Relaxed structures: Fd-3m MgAl2O4(110) on F-43m ZnSe(110)

1 cell of MgAl2O4(110) on 2 of ZnSe(110), with [1-10] along [001]; the film is strained by −1.0% and −1.0% in the plane and +0.7% along its normal. The learned potential PET-MAD placed the film on the substrate, for up to three pairs of terminations. DFT then relaxed up to 6 Å on each side of the interface, with the rest of the substrate held and the rest of the film rigid, and the same atoms of each slab alone.

The strained slab of Fd-3m MgAl2O4(110) alone (28 Al, 14 Mg and 56 O atoms), relaxed in r2SCAN+rVV10:
98
Lattice="0 5.6447 0 -7.9828 0 0 0 0 33.6" pbc="T T F"
O -4.418 0.08 6.763
O -7.756 4.976 6.987
Al -5.961 5.047 7.112
Mg -4.81 1.842 8.03
Mg -3.011 4.976 7.971
O -5.993 3.522 8.059
O -1.843 3.441 8.199
O -1.816 0.761 8.31
Al -0.064 3.612 8.264
Al -0.084 0.548 8.407
O -6.209 0.589 8.457
O -0.05 2.128 9.352
Al -2.007 2.123 9.504
O -7.801 4.818 9.611
O -3.873 2.071 9.735
O -4.068 4.903 9.749
Al -5.927 4.907 9.762
Mg -6.973 2.075 11.02
O -2.063 3.318 11.045
Al -3.932 3.477 11.039
O -5.838 0.521 11.121
Al -3.918 0.668 11.051
O -2.044 0.839 11.063
O -5.829 3.618 11.076
Mg -1.012 4.891 11.123
O -3.835 2.072 12.335
O -4.042 4.894 12.335
Al -1.943 2.07 12.495
Al -5.934 4.894 12.494
O -0.05 2.072 12.653
O -7.826 4.892 12.653
O -6.031 0.509 13.929
Al -7.93 0.66 13.928
O -1.845 0.81 13.929
Mg -4.92 2.073 13.929
O -1.842 3.328 13.928
Al -7.93 3.482 13.929
O -6.034 3.636 13.928
Mg -2.956 4.891 13.929
O -0.051 2.071 15.204
O -7.826 4.894 15.204
Al -1.942 2.071 15.363
Al -5.934 4.893 15.364
O -3.834 2.07 15.523
O -4.042 4.894 15.522
O -5.833 0.506 16.797
Al -3.938 0.66 16.798
O -2.042 0.814 16.797
Mg -6.947 2.069 16.798
O -2.04 3.331 16.798
Al -3.939 3.482 16.798
O -5.837 3.632 16.798
Mg -0.929 4.895 16.798
O -3.835 2.072 18.073
O -4.042 4.894 18.074
Al -1.943 2.07 18.233
Al -5.934 4.894 18.232
O -0.05 2.072 18.392
O -7.826 4.892 18.392
O -6.031 0.509 19.668
Al -7.93 0.66 19.667
O -1.845 0.81 19.667
Mg -4.92 2.073 19.668
O -1.842 3.328 19.666
Al -7.93 3.482 19.668
O -6.034 3.636 19.667
Mg -2.956 4.891 19.667
O -0.051 2.071 20.943
O -7.826 4.894 20.942
Al -1.942 2.071 21.102
Al -5.934 4.893 21.103
O -3.834 2.07 21.261
O -4.042 4.894 21.261
O -5.838 0.523 22.466
Al -3.916 0.669 22.54
O -2.044 0.838 22.525
O -2.06 3.319 22.546
O -5.825 3.619 22.516
Mg -1.012 4.893 22.473
Mg -6.972 2.077 22.572
Al -3.928 3.476 22.554
Al -5.925 4.912 23.821
O -4.07 4.903 23.841
O -3.867 2.072 23.855
O -7.793 4.814 23.976
Al -2.003 2.124 24.082
O -0.046 2.127 24.238
O -6.207 0.587 25.133
Al -0.076 0.548 25.178
O -1.812 0.763 25.276
Al -0.056 3.609 25.326
O -1.837 3.442 25.394
Mg -4.81 1.841 25.552
O -5.989 3.508 25.554
Mg -3.008 4.979 25.606
Al -5.954 5.045 26.476
O -7.753 4.973 26.601
O -4.41 0.087 26.823
